Relaxed crystal structures

N2TeS3 (Pnma), relaxed in r2SCAN+D4:
{"group": "Pnma", "cell": {"a": 11.339, "b": 9.51, "c": 5.089}, "sites": [["N", "8d", 0.0974, 0.105, 0.1075], ["Te", "4c", 0.3079, 0.25, 0.7616], ["S", "4c", 0.063, 0.25, 0.2306], ["S", "8d", 0.1625, 0.0669, 0.8234]]}

C2N4S2 (C2/m), relaxed in r2SCAN+D4:
{"group": "C2/m", "cell": {"a": 10.375, "b": 7.501, "c": 3.697, "beta": 118.25}, "sites": [["S", "4i", 0.2256, 0, 0.0624], ["N", "8j", 0.1232, 0.1683, 0.0329], ["C", "4g", 0, 0.0963, 0]]}

C2N4S2 (C2/m), relaxed in r2SCAN+D3:
{"group": "C2/m", "cell": {"a": 10.371, "b": 7.493, "c": 3.688, "beta": 118.38}, "sites": [["S", "4i", 0.2259, 0, 0.0637], ["N", "8j", 0.1233, 0.1685, 0.0335], ["C", "4g", 0, 0.0964, 0]]}

C2N2S2 (Fdd2), relaxed in r2SCAN+D4:
{"group": "Fdd2", "cell": {"a": 15.375, "b": 11.322, "c": 5.673}, "sites": [["S", "16b", 0.0196, 0.9112, 0], ["C", "16b", 0.097, 0.917, 0.2092], ["N", "16b", 0.1523, 0.9142, 0.3485]]}

C2N2S2 (C2/c), relaxed in r2SCAN+D4:
{"group": "C2/c", "cell": {"a": 8.252, "b": 8.424, "c": 7.124, "beta": 112.28}, "sites": [["S", "8f", 1.0114, 0.2022, 0.4003], ["C", "8f", 0.8659, 0.3446, 0.3913], ["N", "8f", 0.7673, 0.441, 0.3973]]}

C2N2S2 (C2), relaxed in r2SCAN+D4:
{"group": "C2", "cell": {"a": 10.813, "b": 4.01, "c": 6.29, "beta": 121.66}, "sites": [["S", "4c", 0.0475, 0, 0.1961], ["C", "4c", 0.9096, 0.174, 0.2058], ["N", "4c", 0.8208, 0.2808, 0.2376]]}

C2N2S2 (C2/c), relaxed in r2SCAN+D4:
{"group": "C2/c", "cell": {"a": 10.785, "b": 4.104, "c": 11.956, "beta": 120.36}, "sites": [["S", "8f", 0.0444, 0.6812, 0.3517], ["C", "8f", 0.908, -0.1383, 0.3567], ["N", "8f", 0.8194, -0.0229, 0.3721]]}

C2N2S2 (C2/c), relaxed in r2SCAN+D4:
{"group": "C2/c", "cell": {"a": 10.821, "b": 4.041, "c": 10.53, "beta": 106.71}, "sites": [["C", "8f", 0.1835, 0.0732, 0.3603], ["N", "8f", 0.2138, 0.4649, 0.1239], ["S", "8f", 0.0421, 0.2503, 0.3542]]}

N3S4Br (Cmcm), relaxed in r2SCAN+D4:
{"group": "Cmcm", "cell": {"a": 10.144, "b": 10.922, "c": 6.48}, "sites": [["S", "8g", 0.1031, 0.0565, 0.25], ["N", "8g", 0.1592, 0.1906, 0.25], ["S", "8g", 0.1438, 0.3307, 0.25], ["N", "4c", 0, 0.3861, 0.25], ["Br", "4c", 0, 0.8042, 0.25]]}

N2S3O2 (C2/c), relaxed in r2SCAN+D4:
{"group": "I2/a", "cell": {"a": 6.424, "b": 4.529, "c": 16.475, "beta": 88.83}, "sites": [["S", "4e", 0.25, 0.3758, 0], ["N", "8f", 0.32, 0.1421, 0.07], ["S", "8f", 0.4026, 0.2332, 0.1537], ["O", "8f", 0.4188, 0.5513, 0.1696]]}

(N3S4)(Br3) (Cmcm), relaxed in r2SCAN+D4:
{"group": "Cmcm", "cell": {"a": 15.025, "b": 9.975, "c": 6.808}, "sites": [["S", "8g", 0.0702, 0.0744, 0.25], ["N", "8g", 0.1087, 0.2191, 0.25], ["S", "8g", 0.098, 0.3727, 0.25], ["N", "4c", 0, 0.4292, 0.25], ["Br", "4c", 0, 0.7637, 0.25], ["Br", "8g", 0.1703, 0.7498, 0.25]]}

(N3S4)(Br3) (P21/m), relaxed in r2SCAN+D4:
{"group": "P2_1/m", "cell": {"a": 8.837, "b": 6.806, "c": 9.199, "beta": 112.89}, "sites": [["N", "2e", 0.0662, 0.25, 0.0746], ["N", "2e", 0.1664, 0.25, 0.3867], ["N", "2e", 0.3921, 0.25, 0.1776], ["S", "2e", 0.0216, 0.25, 0.2247], ["S", "2e", 0.2252, 0.25, 0.0363], ["S", "2e", 0.3528, 0.25, 0.4928], ["S", "2e", 0.4985, 0.25, 0.3577], ["Br", "2e", 0.5737, 0.25, 0.9122], ["Br", "2e", 0.7377, 0.25, 0.7351], ["Br", "2e", 0.9285, 0.25, 0.5856]]}

C2N2S2 (C2), relaxed in r2SCAN+D4:
{"group": "C2", "cell": {"a": 10.866, "b": 4.089, "c": 5.428, "beta": 109.53}, "sites": [["S", "4c", 0.047, 0, 0.2046], ["C", "4c", 0.1853, 0.1938, 0.2205], ["N", "4c", 0.2855, 0.3181, 0.2528]]}
